Relaxed structures from a DFT study of N on O's site in amorphous InGaZnO4 of low density (5.24 g/cm³)

They can include metastable forms and reference structures, such as a clean host or a free molecule. Learned potentials proposed many of the starting structures, and made any amorphous part.

A periodic cell (Ga24In24NO95Zn24, charge -1), relaxed in HSE06:
168
Lattice="13.4899 0 0 0 13.4899 0 0 0 13.4899" pbc="T T T"
In 4.9 2.922 0.011
O 11.666 8.301 0.035
O 10.121 11.228 0.295
O 5.615 0.803 0.394
O 9.358 2.704 0.556
In 4.317 6.802 0.595
O 7.219 10.483 0.594
Zn 8.204 12.151 0.554
In 7.533 1.749 0.821
O 3.017 2.192 0.753
Ga 7.849 7.387 0.802
O 7.936 5.56 0.878
O 0.494 9.208 1.409
O 8.757 0.209 1.49
In 3.895 0.251 1.485
O 10.748 4.836 1.557
O 6.173 3.127 1.69
O 0.619 3.997 1.726
Zn 0.659 6.025 1.686
O 2.467 6.527 1.734
Ga 12.362 8.445 1.745
Zn 10.711 0.439 1.795
O 3.244 10.476 1.825
Zn 2.295 8.685 1.951
Ga 9.949 3.294 2.196
Ga 10.361 11.002 2.177
Ga 7.383 9.982 2.321
O 7.982 8.194 2.419
N 5.367 6.387 2.493
O 12.719 6.878 2.638
O 11.198 2.085 2.713
In 1.853 2.685 2.693
In 6.886 4.825 2.671
O 11.102 9.385 2.681
O 11.373 12.356 2.826
O 2.561 0.754 2.973
Ga 11.351 5.723 3.027
O 8.789 10.803 3.065
O 8.517 3.498 3.245
O 5.759 9.801 3.155
O 4.647 12.713 3.244
Ga 4.222 10.901 3.304
In 3.49 5.83 3.418
Ga 5.372 7.997 3.483
O 3.455 8.098 3.543
Zn 9.578 8.545 3.608
O 3.301 3.775 3.658
O 0.443 2.142 4.145
Ga 12.168 2.67 4.171
O 10.305 6.765 4.178
O 11.927 4.502 4.295
Ga 3.671 0.38 4.391
Zn 11.987 11.817 4.514
O 7.232 5.306 4.718
O 3.391 10.587 4.886
Zn 8.509 3.674 5.112
O 4.511 1.736 5.268
O 5.708 7.944 5.303
Zn 3.1 8.757 5.302
Zn 8.743 6.393 5.418
O 11.751 1.48 5.524
Ga 3.888 3.51 5.494
O 3.743 5.585 5.474
O 8.767 8.842 5.454
O 0.119 12.255 5.49
In 0.322 0.797 5.725
O 11.465 10.602 5.911
Zn 2.099 11.601 5.893
O 2.775 13.39 5.935
In 11.624 5.945 6.008
O 9.827 4.88 6.144
In 5.693 5.924 6.193
Ga 7.124 8.599 6.3
O 5.489 3.883 6.508
O 2.249 7.708 6.535
Ga 10.263 9.365 6.515
O 8.676 2.535 6.64
O 2.375 3.559 6.565
Zn 1.966 5.625 6.611
Zn 10.354 1.405 6.815
O 13.451 5.723 6.785
Zn 4.282 0.762 7.022
O 7.502 6.848 6.969
O 11.008 7.755 6.981
Zn 13.089 10.949 7.067
O 1.464 10.478 7.283
O 6.151 0.689 7.592
O 0.558 1.394 7.621
In 6.777 2.712 7.593
O 6.534 9.585 7.678
Ga 9.741 4.097 7.824
Ga 1.799 8.811 7.914
Ga 1.962 2.541 8.009
O 10.265 0.04 8.138
O 9.638 10.107 8.089
O 10.947 2.743 8.383
Zn 10.626 11.748 8.381
O 5.209 6.568 8.484
O 3.45 1.606 8.57
O 8.03 4.292 8.587
O 10.738 5.498 8.625
O 2.115 5.745 8.609
Zn 13.468 6.422 8.552
Zn 10.508 7.44 8.838
O 0.265 8.321 8.777
O 12.379 11.127 8.847
Zn 12.868 2.204 8.943
Zn 5.14 8.927 8.858
In 7.223 6.251 9.019
Ga 6.854 0.056 9.146
O 3.282 8.575 9.088
Ga 3.522 6.707 9.261
In 7.983 9.716 9.269
O 5.868 3.036 9.528
O 1.053 3.152 9.473
O 8.7 7.625 9.548
O 7.64 11.936 9.468
O 8.105 1.315 9.752
In 10.204 1.219 9.878
Ga 4.575 1.848 9.991
In 12.804 9.62 10.117
Zn 11.219 4.613 10.226
O 5.371 0.185 10.307
O 13.035 5.624 10.346
O 6.367 8.862 10.334
O 12.181 1.303 10.534
In 1.509 4.855 10.497
In 7.729 3.248 10.567
O 11.194 8.314 10.629
O 9.862 3.227 10.987
O 7.578 5.491 10.995
O 2.981 6.325 11.011
Ga 8.487 12.128 11.08
O 10.162 12.835 11.122
Zn 9.066 6.838 11.318
O 8.664 10.287 11.328
O 0.402 8.494 11.617
O 3.878 2.182 11.66
Zn 2.161 7.84 11.809
O 10.613 5.764 11.851
In 12.384 6.982 11.951
O 12.112 10.735 12.008
O 5.164 10.842 12.181
In 5.426 12.917 12.226
Ga 12.592 1.413 12.282
O 1.514 3.783 12.289
In 6.73 9.421 12.285
O 0.929 0.943 12.42
In 10.314 9.426 12.402
O 1.612 10.908 12.397
O 7.507 12.914 12.374
Ga 2.28 2.17 12.516
O 6.87 3.087 12.504
Ga 11.186 12.244 12.54
Zn 1.575 12.713 12.498
In 6.649 5.232 12.769
O 8.742 8.064 12.825
O 12.243 3.114 12.894
In 10.333 4.061 12.938
Zn 0.155 9.832 13.087
O 4.678 4.982 13.169
O 3.45 12.781 13.206
O 0.016 5.931 13.312
O 6.213 7.562 13.318
O 3.223 8.417 13.311
In 3.469 10.528 13.269
O 11.808 0.197 13.436
Ga 0.151 4.134 13.459
